Relaxed crystal structures

Rb2GeTeO6 (Fm-3m), relaxed in r2SCAN:
{"group": "Fm-3m", "cell": {"a": 7.866}, "sites": [["Rb", "8c", 0.25, 0.25, 0.25], ["Ge", "4a", 0, 0, 0], ["Te", "4b", 0.5, 0.5, 0.5], ["O", "24e", 0.2502, 0, 0]]}
